Relaxed structures: amorphous As50Te42Se8

A learned potential made each cell by melting and quenching, and DFT then relaxed it at 0 K.

A cell of the glass, with its volume free (50 As, 8 Se and 42 Te atoms), relaxed in r2SCAN+rVV10:
100
Lattice="14.7269 0 0 0 14.7269 0 0 0 14.7269" pbc="T T T"
Te 9.103 13.107 0.293
As 1.065 4.143 0.4
As 4.374 10.368 0.675
Te 3.219 0.879 0.785
As 2.538 7.49 0.965
As 5.003 8.012 1.029
As 0.734 10.172 1.12
As 7.534 11.213 1.198
Se 12.846 12.697 1.254
As 0.213 13.97 1.305
As 11.848 8.736 1.874
As 6.124 5.447 2.054
Se 8.458 6.13 2.118
Te 5.707 12.886 2.342
Te 3.7 2.934 2.524
As 6.39 2.997 2.454
Te 1.734 12.176 2.476
Te 9.679 2.964 2.584
As 11.05 0.679 2.797
As 9.477 13.494 2.875
Te 11.811 6.326 2.984
Te 14.555 6.363 2.993
Se 10.086 9.818 3.025
As 7.374 0.037 3.176
Se 14.195 2.479 3.294
As 14.116 0.068 3.528
Te 5.32 8.732 3.514
As 5.725 6.28 4.367
Te 3.143 5.651 4.462
Te 0.275 8.534 4.684
Te 11.709 10.775 4.848
Se 1.387 0.077 4.916
Te 6.581 3.097 5.067
As 5.02 0.961 5.22
As 1.06 2.453 5.173
Te 4.217 12.172 5.302
Te 11.232 0.645 5.457
As 7.274 0.001 5.738
As 10.646 3.134 5.779
As 2.456 7.728 5.915
Te 6.789 12.181 6.25
As 12.894 4.236 6.373
Te 8.777 6.459 6.609
As 10.061 10.105 6.781
Se 14.23 2.402 7.074
Te 3.62 1.865 7.28
Te 13.747 11.487 7.35
As 1.424 6.071 7.446
Te 2.606 11.442 7.504
Te 5.178 5.372 7.652
As 10.767 7.877 7.676
Te 6.652 9.044 7.729
As 10.074 3.048 8.218
As 11.372 11.437 8.473
Se 11.907 4.608 8.572
As 7.191 6.689 8.745
Te 14.528 7.759 8.725
Te 14.29 13.839 8.935
Te 7.082 1.865 8.981
As 4.86 0.374 9.114
Te 11.122 0.741 9.079
As 3.244 6.486 9.052
As 2.212 13.537 9.051
As 9.79 8.556 9.935
Te 5.795 10.305 9.983
As 11.978 9.773 10.24
Se 2.492 4.572 10.353
As 4.725 3.781 10.638
Te 0.106 1.83 10.665
Te 8.196 11.48 10.761
As 2.827 11.852 10.802
Te 13.814 6.223 10.931
As 12.195 2.209 10.96
As 6.598 13.569 11.001
As 3.983 1.492 11.229
Te 9.721 6.191 11.246
Te 0.614 10.572 11.237
As 7.868 0.933 11.31
Te 5.319 7.325 11.788
Te 11.483 11.832 11.849
As 13.988 12.438 12.498
As 5.883 1.429 12.779
Te 11.639 0.491 12.864
As 0.586 0.76 13.025
Te 5.374 4.705 13.025
Te 3.226 13.064 13.138
Te 7.446 8.401 13.294
As 5.818 13.688 13.342
Te 14.59 7.342 13.356
As 2.225 2.489 13.641
As 10.715 6.341 13.716
As 2.097 5.979 13.756
As 6.239 10.771 13.823
Te 13.391 4.081 14.046
As 2.437 9.464 14.152
Te 10.503 8.9 14.251
As 13.44 1.479 14.487
Te 9.457 2.955 14.544
As 8.486 5.5 14.517
As 13.549 10.981 14.484

A cell of the glass, with its volume free (50 As, 8 Se and 42 Te atoms), relaxed in r2SCAN+rVV10:
100
Lattice="14.5699 0 0 0 14.5699 0 0 0 14.5699" pbc="T T T"
As 10.113 1.707 0.146
As 3.877 10.177 0.066
Te 0.383 8.229 0.178
As 3.02 4.784 0.286
As 12.253 5.03 0.286
Se 2.797 12.296 0.388
Te 13.772 0.829 0.593
Te 5.503 4.214 0.923
Te 9.919 6.03 1.025
Se 7.898 8.754 1.129
As 10.192 9.625 1.06
As 6.863 10.94 1.16
Te 7.157 0.453 1.273
Te 12.952 12.235 1.269
As 8.315 2.891 1.456
Te 9.227 12.069 1.541
Se 4.63 7.399 2.003
As 3.479 9.465 2.429
Te 1.738 4.72 2.575
Te 0.248 10.661 2.616
Te 12.883 2.524 2.84
Te 13.293 6.775 2.916
Te 3.868 0.858 3.163
As 5.25 3.111 3.335
As 10.823 9.196 3.432
Te 5.375 11.08 3.387
As 10.706 6.723 3.459
As 10.711 1.264 3.641
Se 9.083 3.058 3.696
As 0.221 14.235 3.985
As 4.775 6.793 4.333
As 1.633 12.169 4.302
Te 11.642 12.461 4.336
As 3.573 4.567 4.401
As 8.655 9.954 4.36
Te 7.339 6.073 4.458
As 13.559 8.686 4.736
Te 7.9 13.529 4.804
Te 1.961 1.249 5.218
Te 1.642 8.381 5.176
As 13.093 4.884 5.944
As 9.559 11.765 5.864
As 13.428 13.569 5.992
Te 8.219 8.042 6.152
As 0.238 11.497 6.241
Te 11.068 1.563 6.255
As 5.546 3.005 6.55
As 10.777 4.196 6.523
As 4.906 0.167 6.581
As 12.892 7.203 6.796
Te 4.193 12.081 6.758
As 7.189 14.032 7.246
As 0.726 7.173 7.397
Te 7.742 2.114 7.652
As 0.127 4.247 7.701
Te 11.483 10.083 8.036
Te 13.951 1.718 8.104
Te 1.856 12.56 8.074
Te 4.394 7.234 8.284
As 4.284 0.409 8.947
As 5.4 2.682 8.947
Se 10.865 4.019 8.917
Te 7.716 10.681 8.947
Te 0.876 9.138 9.109
Te 3.176 4.905 9.172
As 9.147 5.743 9.199
As 10.729 12.217 9.347
Te 13.108 13.232 9.63
As 13.751 5.048 9.903
As 7.36 8.234 9.909
As 12.937 8.734 9.861
Te 1.653 1.86 10.015
As 5.564 11.669 10.131
As 6.146 14.075 10.31
Te 9.913 1.031 10.598
As 5.019 8.51 10.59
As 13.822 2.644 10.739
Te 7.522 4.468 10.823
Se 10.399 6.953 10.926
Te 1.418 5.75 11.175
As 10.647 11.008 11.58
As 12.365 0.047 11.7
Se 12.93 10.298 11.705
Se 1.888 10.771 11.783
As 8.625 8.138 12.056
As 8.861 13.743 12.139
Te 3.91 2.345 12.15
Te 6.214 11.313 12.604
Te 4.784 14.045 12.604
Te 5.046 6.95 12.693
Te 0.516 14.093 12.677
As 7.512 6.072 12.886
Te 11.001 3.535 13.008
Te 13.193 6.821 13.054
As 2.399 8.824 13.069
As 11.058 12.928 13.089
As 8.053 1.134 13.414
Te 0.054 3.115 13.688
As 0.737 11.745 13.735
As 2.508 2.423 14.387

A cell of the glass, with its volume free (50 As, 8 Se and 42 Te atoms), relaxed in r2SCAN+rVV10:
100
Lattice="14.5184 0 0 0 14.5184 0 0 0 14.5184" pbc="T T T"
Te 3.253 12.219 0.054
Se 0.333 9.337 0.189
As 13.866 4.784 0.386
Te 11.092 14.184 0.623
As 8.35 12.47 0.836
As 7.793 2.824 1.186
As 12.631 1.7 1.32
As 9.833 4.305 1.438
As 6.507 10.895 1.497
Se 0.732 6.293 1.672
Se 3.657 8.666 1.679
As 1.912 10.316 1.755
Se 8.956 1.03 2.402
Te 6.272 6.393 2.397
As 11.688 10.203 2.523
Te 4.845 1.172 2.595
Te 4.812 12.438 2.73
Te 8.141 8.543 2.777
As 10.847 2.541 2.918
Te 14.101 0.366 3.076
As 4.279 3.759 3.179
As 1.891 3.062 3.379
Te 12.104 7.785 3.611
As 0.887 5.285 3.848
Te 9.645 11.088 3.833
As 13.457 11.407 3.842
As 11.976 13.452 3.899
Se 13.105 4.508 4.192
Te 1.229 8.88 4.198
As 9.686 7.014 4.323
Te 7.7 4.185 4.762
As 2.089 11.159 5.28
As 13.535 2.461 5.511
As 5.325 3.344 5.5
Te 5.415 9.123 5.735
Te 3.735 6.882 5.812
Te 6.361 0.882 5.9
As 8.773 2.094 5.967
Te 1.631 2.729 5.972
Te 3.343 14.107 6.137
As 12.76 10.825 6.152
Te 13.629 8.235 6.444
Te 9.354 8.593 6.424
As 0.18 13.921 6.408
Te 6.94 12.012 6.478
Te 11.991 13.995 6.505
As 3.487 10.223 7.111
As 0.404 11.553 7.102
As 4.565 12.429 7.723
As 8.217 6.694 7.94
As 5.691 4.239 8.025
Te 10.258 4.983 7.983
Te 12.84 2.884 8.119
As 8.523 3.025 8.24
Te 0.044 5.071 8.512
Te 3.805 6.017 8.494
As 11.789 7.847 8.503
As 7.672 10.357 8.485
As 0.752 0.481 8.572
Te 0.885 8.454 8.842
Te 9.984 11.606 8.855
Te 4.386 2.357 9.27
As 12.107 10.142 9.397
As 1.934 12.995 9.448
Te 9.817 1.116 9.496
As 13.188 14.288 9.702
As 7.488 14.414 9.741
As 13.573 6.984 10.046
Se 8.731 7.795 10.067
Te 4.804 8.512 10.169
Te 6.265 11.185 10.648
As 14.418 12.375 10.808
As 6.047 1.429 11.112
As 6.728 6.875 11.057
Te 3.084 14.406 11.342
As 8.183 12.869 11.599
Te 7.526 3.522 11.767
Te 13.437 1.205 11.885
Te 3.828 4.736 11.9
Te 12.027 9.305 11.902
As 1.553 3.349 12.045
Te 2.522 10.876 12.019
Te 10.661 5.411 12.397
As 11.339 11.735 12.645
Se 0.114 5.206 12.673
As 0.637 13.874 12.679
As 1.665 8.554 12.881
Se 7.229 7.597 13.303
As 8.656 1.943 13.509
As 6.845 13.54 13.576
As 5.593 11.388 13.73
As 3.965 8.226 13.828
As 10.76 3.257 13.89
Te 9.449 10.488 14
As 3.938 5.765 14.304
As 6.444 5.548 14.413
Te 4.375 1.712 14.452
Te 1.622 2.274 14.476
Te 11.943 6.634 14.515
Te 13.18 12.396 14.463

A cell of the glass, with its volume free (50 As, 8 Se and 42 Te atoms), relaxed in r2SCAN+rVV10:
100
Lattice="14.5808 0 0 0 14.5808 0 0 0 14.5808" pbc="T T T"
As 3.166 11.329 0.217
As 9.154 13.96 0.218
As 1.456 6.687 0.29
Te 9.501 11.364 0.386
As 7.93 7.888 0.513
As 3.916 6.244 0.655
As 13.696 11.815 1.089
Te 9.859 4.817 1.25
Te 6.099 13.153 1.199
Te 2.254 13.485 1.43
As 7.385 5.672 1.486
As 6.08 9.242 1.529
Se 12.435 9.773 1.458
Se 4.89 2.377 1.717
As 2.492 2.317 1.757
Te 1.639 8.746 1.951
As 9.946 0.529 2.282
Te 13.198 2.186 2.444
Te 13.115 6.277 2.749
As 1.971 4.504 2.852
As 4.275 13.594 3.088
As 13.829 8.725 3.163
Te 7.61 0.684 3.441
Te 9.349 8.561 3.403
As 11.064 13.195 3.364
Te 5.344 7.74 3.564
As 13.269 14.383 3.703
As 7.696 6.56 3.763
As 1.941 1.175 3.943
Te 4.214 11.123 4.068
As 0.373 3.079 4.225
Te 3.83 4.711 4.692
Te 7.92 3.115 4.761
Te 0.229 11.715 4.834
Te 7.809 12.169 5.022
As 10.542 5.39 5.404
As 9.956 13.625 5.548
As 10.384 2.896 5.648
Te 13.084 5.993 5.648
Te 3.56 2.102 5.73
Se 11.733 9.97 5.73
Te 1.886 7.924 5.899
As 9.707 8.629 6.006
Te 13.15 0.571 6.241
As 3.172 11.925 6.35
As 1.345 10.288 6.915
As 13.523 12.654 6.931
Te 7.137 5.997 6.95
As 8.339 10.485 6.985
As 11.131 11.912 6.991
As 6.133 9.285 7.113
As 6.562 0.653 7.399
Te 0.55 3.454 7.818
As 9.978 5.739 7.825
Se 4.98 11.345 7.851
As 3.26 7.513 8.142
Te 10.002 3.116 8.246
Te 5.814 2.911 8.588
Se 8.584 14.465 8.59
Te 12.671 6.165 8.724
Te 1.284 0.926 8.803
As 5.137 14.021 9.085
As 13.173 3.725 9.541
Te 2.55 5.299 9.58
Te 6.685 6.087 9.647
Te 9.719 8.937 9.556
Te 6.256 8.859 9.721
Te 2.16 9.269 9.678
As 12.232 9.772 9.708
As 7.24 12.764 9.665
Te 0.178 12.302 9.843
As 10.685 11.666 10.088
Te 12.489 13.902 10.227
As 5.254 1.377 10.631
Te 2.663 1.554 11.105
As 3.512 6.796 11.556
As 7.992 1.086 11.744
Te 0.247 3.885 11.688
Te 9.87 6.524 11.669
As 14.156 7.267 11.727
Se 10.503 1.114 11.807
Se 7.565 13.315 12.018
As 12.901 9.392 12.069
Te 9.225 10.469 12.246
Te 3.716 12.119 12.368
Te 0.947 12.838 12.536
As 1.697 8.026 12.734
Te 7.106 4.101 12.943
Se 6.625 7.792 13.038
As 9.791 4.343 13.249
Te 3.864 4.669 13.156
As 11.013 8.291 13.277
Te 12.524 12.536 13.327
Te 12.933 4.164 13.679
As 11.327 0.299 13.938
As 13.104 6.741 13.901
As 7.59 1.735 14.103
As 4.623 8.426 14.217
As 0.818 10.628 14.21
As 5.267 0.813 14.472

A cell of the glass, with its volume free (50 As, 8 Se and 42 Te atoms), relaxed in r2SCAN+rVV10:
100
Lattice="14.6606 0 0 0 14.6606 0 0 0 14.6606" pbc="T T T"
Te 8.384 7.984 0.015
As 0.088 1.876 0.286
As 6.802 2.17 0.306
Te 0.645 6.323 0.28
As 4.2 4.784 0.383
Se 2.34 1.319 0.467
As 1.181 12.9 0.602
Se 6.599 4.556 0.663
As 2.501 8.136 0.886
Se 10.917 5.21 1.086
Te 13.576 14.286 1.111
Te 11.232 11.045 1.324
Te 5.154 10.111 1.45
As 11.998 8.52 1.616
Te 0.526 10.695 1.826
As 4.723 14.154 1.817
As 9.891 7.206 1.983
Te 8.502 1.504 2.2
As 8.407 12.795 2.503
As 2.319 13.964 2.545
As 0.373 5.107 2.601
As 4.719 1.86 2.722
Te 14.036 2.649 2.725
Te 5.625 7.624 2.684
As 3.009 7.712 3.304
As 2.748 5.243 3.448
As 8.203 10.445 3.476
As 6.192 13.278 3.625
As 5.765 10.852 3.88
Te 12.357 11.51 3.9
Te 2.23 11.586 3.993
As 6.732 1.658 4.176
Te 13.332 6.131 4.363
Te 7.513 4.159 4.535
Te 2.974 1.498 4.758
Te 0.231 8.33 4.816
As 5.427 5.631 5.021
Te 13.88 14.036 5.109
Te 8.745 7.504 5.277
Te 9.893 0.197 5.526
As 1.895 4.811 5.783
As 8.585 11.303 5.768
As 10.75 12.393 5.846
Te 3.852 13.184 6.136
As 14.65 11.943 6.514
As 6.527 7.161 6.646
Te 12.242 3.012 6.744
Te 1.843 7.232 6.809
Te 4.565 2.166 6.967
As 4.086 4.729 6.982
Te 11.984 9.079 6.987
Te 0.611 0.869 7.14
As 9.335 9.304 7.135
Te 4.39 10.654 7.279
As 11.607 0.58 7.499
As 1.721 13.234 7.759
As 7.216 5.116 7.859
Te 9.648 5.936 8.347
Te 7.315 13.377 8.256
Se 13.299 12.391 8.62
As 7.125 10.796 8.836
As 0.798 3.639 8.862
As 8.585 2.613 8.989
Se 12.83 5.95 9.008
As 13.002 3.554 9.217
As 12.681 10.195 9.326
Te 0.453 9.079 9.644
Te 10.334 0.859 9.838
As 3.774 11.354 9.804
Se 5.891 5.387 9.91
As 4.125 13.842 9.897
Te 9.55 11.026 10.077
Te 6.272 1.971 10.186
As 1.635 1.958 10.492
As 9.544 4.424 10.456
As 1.381 5.399 10.515
As 6.487 14.006 10.668
Se 5.863 10.796 10.892
Se 7.706 7.929 11.004
As 0.765 13.168 11.021
As 9.995 8.606 11.066
As 13.835 6.365 11.17
Te 14.084 0.751 11.25
As 7.579 5.57 11.596
Te 3.261 7.441 12.106
As 1.585 3.687 12.299
As 0.435 9.535 12.299
Te 3.045 13.839 12.329
Te 4.164 3.863 12.564
Te 13.855 11.84 12.648
Te 12.912 4.377 12.71
Te 2.918 10.207 12.769
Te 8.617 2.235 12.991
As 10.141 9.501 13.414
Te 10.066 13.164 13.391
As 10.983 6.011 13.495
As 12.187 8.219 13.847
Te 10.83 1.069 14.158
As 4.547 7.173 14.438
Te 7.665 12.689 14.622

A cell of the glass, with its volume free (50 As, 8 Se and 42 Te atoms), relaxed in r2SCAN+rVV10:
100
Lattice="14.5496 0 0 0 14.5496 0 0 0 14.5496" pbc="T T T"
Te 7.879 9.412 0.041
As 3.474 5.124 0.107
As 0.523 3.457 0.278
As 1.937 9.356 0.362
Te 9.967 11.37 0.603
Te 12.065 7.801 0.933
As 4.525 2.115 1.02
Te 0.57 13.525 1.115
As 0.95 7.281 1.291
As 4.429 14.214 1.379
Te 11.795 1.362 1.531
As 6.894 2.599 1.752
As 6.746 13.466 1.898
Te 1.308 1.523 2.15
As 3.119 6.426 2.195
As 4.928 10.587 2.205
Te 10.749 5.829 2.447
As 10.926 9.594 2.411
Te 2.337 10.714 2.56
Te 11.037 13.035 2.841
As 12.85 11.078 2.944
As 7.872 0.764 3.058
As 14.36 4.963 3.193
Te 5.79 8.321 3.279
As 6.599 4.461 3.398
Se 2.166 4.76 3.694
Te 3.343 14.333 3.737
Se 0.216 8.664 4.288
As 5.53 11.829 4.344
As 13.536 2.884 4.432
Se 8.7 4.181 4.518
Se 5.138 3.006 4.59
As 7.269 10.047 4.617
As 11.494 6.584 4.895
As 6.513 1.1 5.139
As 13.949 6.514 5.071
As 12.799 9.836 5.175
Te 9.995 0.625 5.531
Te 1.168 2.021 5.865
Te 3.649 10.702 5.887
Te 11.815 4.226 6.019
Te 9.913 11.181 5.983
As 12.737 13.65 6.023
As 8.272 2.48 6.247
Se 6.565 6.772 6.303
As 0.528 12.957 6.319
Te 4.074 6.154 6.733
As 6.713 9.209 6.896
As 12.101 1.282 6.987
As 13.977 10.839 7.132
Te 6.887 12.489 7.212
Te 9.335 8.813 7.368
Te 0.851 4.981 7.65
Se 3.439 14.361 7.66
As 11.904 12.126 7.776
As 4.514 12.029 7.975
As 0.256 1.563 8.282
Te 1.898 9.394 8.427
As 12.678 7.596 8.532
As 1.165 13.803 8.601
Te 8.089 5.739 8.867
Te 5.923 2.733 8.993
As 1.977 3.109 9.243
Te 9.049 14.51 9.23
As 11.415 0.944 9.383
Te 4.085 6.132 9.491
As 0.085 6.564 9.624
Te 4.432 8.882 9.556
As 12.432 5.394 9.676
As 4.204 0.884 9.813
As 12.8 13.49 9.788
Te 10.328 10.373 10.245
Te 5.976 13.577 10.579
As 7.718 1.781 10.683
Te 9.253 3.992 10.715
As 12.39 8.764 10.741
Te 7.428 7.848 10.894
Te 0.766 10.278 11.075
As 3.189 11.399 11.11
Se 0.99 3.878 11.314
Te 11.562 12.35 11.811
Te 11.956 2.455 11.899
Te 11.522 6.523 11.891
Te 2.358 13.67 12.131
Se 2.86 7.57 12.313
As 13.796 0.665 12.389
As 6.278 5.955 12.351
As 7.089 10.426 12.401
As 1.28 2.09 12.92
Te 4.947 2.113 12.999
As 4.891 13.933 13.006
Te 4.614 10.81 13.301
As 1.394 6.042 13.644
As 4.699 7.193 13.824
Te 14.306 10.529 14.016
Te 7.947 13.878 14.177
Te 8.514 3.194 14.363
Te 7.987 5.937 14.402
As 12.887 14.146 14.44
Te 12.445 3.645 14.469
